Relaxed structures from a DFT study of an adlayer of NH on Si-terminated NiSi2(111)

They can include metastable forms and reference structures, such as a clean host or a free molecule. Learned potentials proposed many of the starting structures, and made any amorphous part.

A slab (H14N14Ni36Si72), relaxed in rev-vdW-DF2 with the first 54 atoms held:
136
Lattice="11.5344 0 0 -5.7672 9.9891 0 0 0 27.5" pbc="T T F"
Si 0 2.22 6
Si 3.845 2.22 6
Si 7.69 2.22 6
Si -1.922 5.55 6
Si 1.922 5.55 6
Si 5.767 5.55 6
Si -3.845 8.879 6
Si 0 8.879 6
Si 3.845 8.879 6
Ni 1.922 1.11 6.785
Ni 5.767 1.11 6.785
Ni 9.612 1.11 6.785
Ni 0 4.44 6.785
Ni 3.845 4.44 6.785
Ni 7.69 4.44 6.785
Ni -1.922 7.769 6.785
Ni 1.922 7.769 6.785
Ni 5.767 7.769 6.785
Si 0 0 7.57
Si 3.845 0 7.57
Si 7.69 0 7.57
Si -1.922 3.33 7.57
Si 1.922 3.33 7.57
Si 5.767 3.33 7.57
Si -3.845 6.659 7.57
Si 0 6.659 7.57
Si 3.845 6.659 7.57
Si 1.922 1.11 9.139
Si 5.767 1.11 9.139
Si 9.612 1.11 9.139
Si 0 4.44 9.139
Si 3.845 4.44 9.139
Si 7.69 4.44 9.139
Si -1.922 7.769 9.139
Si 1.922 7.769 9.139
Si 5.767 7.769 9.139
Ni 0 0 9.924
Ni 3.845 0 9.924
Ni 7.69 0 9.924
Ni -1.922 3.33 9.924
Ni 1.922 3.33 9.924
Ni 5.767 3.33 9.924
Ni -3.845 6.659 9.924
Ni 0 6.659 9.924
Ni 3.845 6.659 9.924
Si 0 2.22 10.709
Si 3.845 2.22 10.709
Si 7.69 2.22 10.709
Si -1.922 5.55 10.709
Si 1.922 5.55 10.709
Si 5.767 5.55 10.709
Si -3.845 8.879 10.709
Si 0 8.879 10.709
Si 3.845 8.879 10.709
Si 7.75 0.002 12.31
Si 11.505 0.035 12.3
Si -1.926 3.338 12.307
Si 1.947 3.323 12.273
Si 5.82 3.277 12.297
Si 7.643 6.635 12.274
Si -0.009 6.663 12.282
Si 3.856 6.677 12.26
Si -1.881 9.951 12.276
Ni 3.872 2.149 13.037
Ni 5.718 5.502 13.016
Ni 1.929 5.565 12.991
Ni -3.864 8.88 13.016
Ni 7.746 2.218 13.053
Ni 0.012 2.263 13.058
Ni -1.992 5.581 13.056
Ni 0.043 8.863 13.052
Ni 3.881 8.874 13.109
Si 3.818 4.391 13.83
Si -0.047 4.513 13.832
Si 1.884 1.121 13.883
Si 5.901 1.101 13.943
Si 5.781 7.711 13.882
Si -1.912 7.816 13.855
Si 2.018 7.745 13.974
Si 9.613 1.098 14.127
Si 7.681 4.393 14.052
Si 3.921 2.084 15.31
Si 1.986 5.466 15.309
Si -3.751 8.995 15.333
Si 0.035 2.357 15.39
Si 5.658 5.446 15.38
Si -1.996 5.75 15.421
Si 0.287 8.886 15.394
Si 4.127 8.736 15.657
Ni -0.009 4.619 16.05
Ni 3.907 4.196 16.082
Ni 6.24 7.52 16.055
Ni -1.717 8.143 16.099
Ni 6.426 1.026 16.199
Ni 1.916 1.288 16.183
Si 8.191 2.505 16.259
Ni 7.641 4.849 16.337
Ni 2.168 7.561 16.278
Ni 10.087 0.946 16.419
Si 3.883 0.299 16.99
Si 5.575 2.91 17.11
Si 1.393 3.24 17.317
Si 3.392 5.983 17.476
Si -0.309 7.109 17.457
N 9.341 2.555 17.62
Si 1.784 9.607 17.595
Si -4.79 9.023 17.721
N 4.945 1.4 17.943
N 6.534 4.058 17.946
N 2.759 4.286 17.854
N -0.115 5.427 17.9
N 5.316 9.924 17.915
N 2.367 0.131 17.998
Si -3.205 6.224 18.068
N -1.915 7.438 18.106
N 1.05 8 18.1
Si -1.211 3.976 18.245
H 8.987 1.901 18.394
H 5.936 4.765 18.41
H 0.771 5.288 18.406
N 6.974 7.371 18.418
H 4.577 9.684 18.592
N 0.248 3.062 18.702
H 3.186 3.977 18.739
H 6.056 6.925 18.674
H -2.104 8.212 18.747
H 2.279 0.738 18.823
H 5.41 1.12 18.817
H 0.038 2.061 18.843
N 4.204 6.451 18.847
N 8.256 0.325 18.92
H 1.506 7.638 18.949
H 4.198 7.466 19.004
N -2.506 4.892 19.056
H 8.241 4.234 19.198
H 2.429 9.855 19.834

A slab (H15N15Ni36Si72), relaxed in rev-vdW-DF2 with the first 54 atoms held:
138
Lattice="11.5344 0 0 -5.7672 9.9891 0 0 0 27.5" pbc="T T F"
Si 0 2.22 6
Si 3.845 2.22 6
Si 7.69 2.22 6
Si -1.922 5.55 6
Si 1.922 5.55 6
Si 5.767 5.55 6
Si -3.845 8.879 6
Si 0 8.879 6
Si 3.845 8.879 6
Ni 1.922 1.11 6.785
Ni 5.767 1.11 6.785
Ni 9.612 1.11 6.785
Ni 0 4.44 6.785
Ni 3.845 4.44 6.785
Ni 7.69 4.44 6.785
Ni -1.922 7.769 6.785
Ni 1.922 7.769 6.785
Ni 5.767 7.769 6.785
Si 0 0 7.57
Si 3.845 0 7.57
Si 7.69 0 7.57
Si -1.922 3.33 7.57
Si 1.922 3.33 7.57
Si 5.767 3.33 7.57
Si -3.845 6.659 7.57
Si 0 6.659 7.57
Si 3.845 6.659 7.57
Si 1.922 1.11 9.139
Si 5.767 1.11 9.139
Si 9.612 1.11 9.139
Si 0 4.44 9.139
Si 3.845 4.44 9.139
Si 7.69 4.44 9.139
Si -1.922 7.769 9.139
Si 1.922 7.769 9.139
Si 5.767 7.769 9.139
Ni 0 0 9.924
Ni 3.845 0 9.924
Ni 7.69 0 9.924
Ni -1.922 3.33 9.924
Ni 1.922 3.33 9.924
Ni 5.767 3.33 9.924
Ni -3.845 6.659 9.924
Ni 0 6.659 9.924
Ni 3.845 6.659 9.924
Si 0 2.22 10.709
Si 3.845 2.22 10.709
Si 7.69 2.22 10.709
Si -1.922 5.55 10.709
Si 1.922 5.55 10.709
Si 5.767 5.55 10.709
Si -3.845 8.879 10.709
Si 0 8.879 10.709
Si 3.845 8.879 10.709
Si 1.915 9.949 12.244
Si 5.756 9.938 12.24
Si -1.931 9.951 12.247
Si -1.872 3.364 12.281
Si 1.988 3.363 12.276
Si 5.832 3.362 12.283
Si -3.749 6.599 12.343
Si 0.107 6.621 12.335
Si 3.974 6.595 12.327
Ni 0.026 2.19 12.984
Ni 3.89 2.216 13.01
Ni 7.732 2.208 13.022
Ni -3.863 8.867 13.004
Ni -0.014 8.884 13.013
Ni 3.829 8.859 13.011
Ni -1.75 5.531 13.239
Ni 2.114 5.536 13.217
Ni 5.958 5.495 13.31
Si 1.935 1.086 13.752
Si 5.78 1.092 13.81
Si 9.601 1.058 13.78
Si 0.233 4.398 13.944
Si 5.71 7.742 13.928
Si -1.975 7.766 13.924
Si 1.86 7.755 13.93
Si 7.96 4.383 14.139
Si 4.112 4.386 14.158
Si -0.173 2.01 15.217
Si 7.606 2.047 15.283
Si 3.75 2.053 15.255
Si -4.087 8.902 15.308
Si -0.237 8.92 15.331
Si 3.597 8.869 15.331
Si -1.491 4.998 15.673
Si 2.38 5.064 15.708
Si 6.198 4.97 15.797
Ni 1.732 1.135 16.029
Ni 5.599 1.123 16.12
Ni 9.46 1.05 16.086
Ni 0.521 3.828 16.141
Ni -2.322 8.042 16.217
Ni 1.51 7.992 16.227
Ni 5.364 7.971 16.213
Ni 4.288 3.78 16.522
Ni 8.214 3.8 16.456
N -1.458 6.339 16.819
N 2.423 6.334 16.921
N 6.273 6.318 16.919
Si 0.042 0.057 17.02
Si 3.887 0.113 17.137
Si 7.76 0.073 17.123
Si 2.411 2.908 17.468
Si 6.475 2.914 17.586
H -2.046 6.054 17.657
Si -4.038 7.414 17.669
Si -0.222 7.372 17.651
Si 3.653 7.399 17.698
Si -0.782 2.969 17.771
H 1.818 6.054 17.757
H 5.672 6.082 17.779
N 2.683 1.171 17.945
N 10.565 1.208 17.925
N 6.651 1.164 17.982
N -1.342 8.75 18.134
N 6.37 8.778 18.101
N 9.287 3.674 18.198
N 2.536 8.766 18.171
N 0.888 3.498 18.261
N 5.123 3.544 18.38
H 2.133 0.764 18.713
H 10.032 0.882 18.741
H 0.905 4.466 18.667
H 6.115 0.81 18.784
H -2.325 4.536 18.753
H 5.131 4.479 18.814
N 0.554 6.572 18.898
H -1.997 8.337 18.854
H 1.915 8.427 18.93
H 5.734 8.42 18.852
N 4.505 6.735 18.966
N -3.183 6.782 18.953
H -3.732 6.479 19.765
H 0.055 6.47 19.788
H 3.995 6.487 19.818

A slab (H15N15Ni36Si72), relaxed in rev-vdW-DF2 with the first 54 atoms held:
138
Lattice="11.5344 0 0 -5.7672 9.9891 0 0 0 27.5" pbc="T T F"
Si 0 2.22 6
Si 3.845 2.22 6
Si 7.69 2.22 6
Si -1.922 5.55 6
Si 1.922 5.55 6
Si 5.767 5.55 6
Si -3.845 8.879 6
Si 0 8.879 6
Si 3.845 8.879 6
Ni 1.922 1.11 6.785
Ni 5.767 1.11 6.785
Ni 9.612 1.11 6.785
Ni 0 4.44 6.785
Ni 3.845 4.44 6.785
Ni 7.69 4.44 6.785
Ni -1.922 7.769 6.785
Ni 1.922 7.769 6.785
Ni 5.767 7.769 6.785
Si 0 0 7.57
Si 3.845 0 7.57
Si 7.69 0 7.57
Si -1.922 3.33 7.57
Si 1.922 3.33 7.57
Si 5.767 3.33 7.57
Si -3.845 6.659 7.57
Si 0 6.659 7.57
Si 3.845 6.659 7.57
Si 1.922 1.11 9.139
Si 5.767 1.11 9.139
Si 9.612 1.11 9.139
Si 0 4.44 9.139
Si 3.845 4.44 9.139
Si 7.69 4.44 9.139
Si -1.922 7.769 9.139
Si 1.922 7.769 9.139
Si 5.767 7.769 9.139
Ni 0 0 9.924
Ni 3.845 0 9.924
Ni 7.69 0 9.924
Ni -1.922 3.33 9.924
Ni 1.922 3.33 9.924
Ni 5.767 3.33 9.924
Ni -3.845 6.659 9.924
Ni 0 6.659 9.924
Ni 3.845 6.659 9.924
Si 0 2.22 10.709
Si 3.845 2.22 10.709
Si 7.69 2.22 10.709
Si -1.922 5.55 10.709
Si 1.922 5.55 10.709
Si 5.767 5.55 10.709
Si -3.845 8.879 10.709
Si 0 8.879 10.709
Si 3.845 8.879 10.709
Si 11.524 0.003 12.264
Si 5.82 3.328 12.293
Si -1.879 3.381 12.32
Si 1.954 3.386 12.313
Si 3.894 6.59 12.303
Si -3.808 6.665 12.3
Si 0.058 6.654 12.328
Si 1.904 9.91 12.303
Si -1.905 9.98 12.303
Ni 0.029 2.241 13.016
Ni 3.909 2.235 13.009
Ni 7.735 2.19 12.971
Ni 5.84 5.489 13.049
Ni -1.863 5.594 13.013
Ni 3.849 8.821 12.954
Ni -3.856 8.944 13.011
Ni 1.984 5.571 13.074
Ni -0.036 8.855 13.099
Si 9.618 1.061 13.711
Si 1.963 1.187 13.849
Si 7.807 4.434 13.837
Si 5.768 7.715 13.764
Si 5.816 1.125 13.861
Si 0.033 4.548 13.99
Si 3.885 4.455 13.999
Si -2.005 7.733 13.992
Si 1.926 7.736 14.042
Si -0.176 2.157 15.343
Si 3.904 8.761 15.297
Si -4.113 9.131 15.335
Si 3.87 2.213 15.375
Si 7.725 2.238 15.358
Si -0.189 8.828 15.457
Ni 9.532 0.955 15.927
Ni 7.77 4.388 16.026
Ni 5.756 7.572 15.958
Ni 5.787 1.078 16.15
Ni 1.78 1.264 16.115
Ni 0.56 4.001 16.187
Ni 3.219 4.231 16.226
Si 5.284 5.32 16.217
Ni -2.591 7.938 16.32
Ni 1.899 8.321 16.328
Si -1.577 4.689 16.929
Si 11.287 0.379 17.204
N 6.327 4.315 17.348
Si 2.489 6.157 17.335
Si -1.643 9.894 17.303
N -1.681 6.482 17.36
Si 7.993 0.674 17.49
Si -0.239 7.474 17.608
Si 7.088 7.646 17.788
N 2.87 1.062 17.885
Si 6.004 2.613 17.87
N 5.598 8.713 17.898
Si 3.119 2.888 18.11
H 6.655 4.964 18.123
H -2.255 6.464 18.24
Si 0.194 3.092 18.296
N 1 6.476 18.276
N 2.629 9.076 18.265
N -0.854 8.85 18.54
H 2.281 0.673 18.632
N -0.148 1.399 18.628
N -1.216 4.051 18.562
N 3.701 6.578 18.583
N 7.336 1.799 18.681
H 4.416 5.878 18.803
Si 4.143 8.223 18.798
N 4.659 2.918 18.978
N 7.361 6.532 18.983
H 1.932 8.8 18.974
N 1.735 3.27 19.173
H 0.843 6.025 19.184
H -0.242 9.312 19.222
H 0.394 1.04 19.419
H 7.933 2.189 19.418
H -1.827 4.105 19.381
H 1.899 4.149 19.674
H 4.655 2.299 19.798
H 6.964 6.717 19.91
N 4.485 8.5 20.461
H 4.825 9.409 20.766
H 3.887 8.078 21.168

A slab (H15N15Ni36Si72), relaxed in rev-vdW-DF2 with the first 54 atoms held:
138
Lattice="11.5344 0 0 -5.7672 9.9891 0 0 0 27.5" pbc="T T F"
Si 0 2.22 6
Si 3.845 2.22 6
Si 7.69 2.22 6
Si -1.922 5.55 6
Si 1.922 5.55 6
Si 5.767 5.55 6
Si -3.845 8.879 6
Si 0 8.879 6
Si 3.845 8.879 6
Ni 1.922 1.11 6.785
Ni 5.767 1.11 6.785
Ni 9.612 1.11 6.785
Ni 0 4.44 6.785
Ni 3.845 4.44 6.785
Ni 7.69 4.44 6.785
Ni -1.922 7.769 6.785
Ni 1.922 7.769 6.785
Ni 5.767 7.769 6.785
Si 0 0 7.57
Si 3.845 0 7.57
Si 7.69 0 7.57
Si -1.922 3.33 7.57
Si 1.922 3.33 7.57
Si 5.767 3.33 7.57
Si -3.845 6.659 7.57
Si 0 6.659 7.57
Si 3.845 6.659 7.57
Si 1.922 1.11 9.139
Si 5.767 1.11 9.139
Si 9.612 1.11 9.139
Si 0 4.44 9.139
Si 3.845 4.44 9.139
Si 7.69 4.44 9.139
Si -1.922 7.769 9.139
Si 1.922 7.769 9.139
Si 5.767 7.769 9.139
Ni 0 0 9.924
Ni 3.845 0 9.924
Ni 7.69 0 9.924
Ni -1.922 3.33 9.924
Ni 1.922 3.33 9.924
Ni 5.767 3.33 9.924
Ni -3.845 6.659 9.924
Ni 0 6.659 9.924
Ni 3.845 6.659 9.924
Si 0 2.22 10.709
Si 3.845 2.22 10.709
Si 7.69 2.22 10.709
Si -1.922 5.55 10.709
Si 1.922 5.55 10.709
Si 5.767 5.55 10.709
Si -3.845 8.879 10.709
Si 0 8.879 10.709
Si 3.845 8.879 10.709
Si 5.757 9.97 12.246
Si 7.672 0.006 12.286
Si -1.887 3.372 12.302
Si 1.962 3.373 12.284
Si 5.834 3.35 12.262
Si -3.72 6.591 12.31
Si 3.891 6.63 12.299
Si -1.909 9.97 12.258
Si 0.076 6.597 12.359
Ni 0.022 2.219 13.007
Ni 3.883 2.237 12.99
Ni -3.848 8.846 12.971
Ni -0.012 8.863 12.993
Ni 3.822 8.886 12.989
Ni 7.721 2.269 13.103
Ni 5.885 5.554 13.075
Ni 2.058 5.529 13.247
Ni -1.785 5.504 13.324
Si 1.938 1.081 13.745
Si 5.805 1.105 13.812
Si 9.582 1.091 13.842
Si 5.702 7.758 13.827
Si -1.955 7.762 13.924
Si 4.054 4.415 13.972
Si 1.851 7.757 13.972
Si 0.205 4.362 14.124
Si 7.799 4.477 14.215
Si -4.059 8.825 15.235
Si -0.066 1.961 15.263
Si 3.725 2.076 15.263
Si -0.195 8.923 15.316
Si 3.64 8.857 15.314
Si 7.664 2.257 15.55
Si 5.908 5.517 15.546
Si 2.316 4.92 15.709
Si -1.571 5.006 15.792
Ni 1.794 0.954 16.003
Ni 9.504 0.989 16.108
Ni 5.682 1.119 16.067
Ni 5.435 7.72 16.101
Ni 4.355 3.928 16.248
Ni -2.258 8.04 16.208
Ni 1.553 8.043 16.268
Ni 0.448 3.77 16.41
Ni 7.816 4.352 16.686
N -1.343 6.342 16.901
N 2.416 6.251 16.869
Si 4.08 0.107 17.144
Si -5.687 9.94 17.069
Si 7.688 0.237 17.319
Si -1.292 2.735 17.422
Si -4.173 7.419 17.352
N 6.026 3.91 17.497
Si 3.696 7.321 17.52
H 1.836 5.987 17.714
H -2.053 6.089 17.657
Si -0.137 7.388 17.714
N 2.722 1.061 17.776
N 10.616 1.076 18.006
Si 5.788 2.242 18.046
Si 3.047 2.839 17.972
N 6.22 8.539 18.004
N 2.595 8.712 18.039
N 7.807 5.969 18.084
N -1.341 8.702 18.142
N 8.942 3.483 18.206
N 1.512 3.563 18.156
H 5.779 4.62 18.205
H 2.227 0.681 18.594
N 7.041 1.182 18.674
H 10.121 0.7 18.822
H -2.332 4.289 18.787
H 1.374 4.386 18.758
H 2.015 8.331 18.824
H 7.294 5.664 18.916
N 4.202 6.51 18.988
N 0.683 6.721 19.006
H -1.861 8.563 19.015
N 4.369 2.574 19.13
H 7.624 1.401 19.488
H 4.906 7.045 19.502
H 3.412 6.291 19.606
H 4.582 3.34 19.78
H 0.169 6.522 19.87
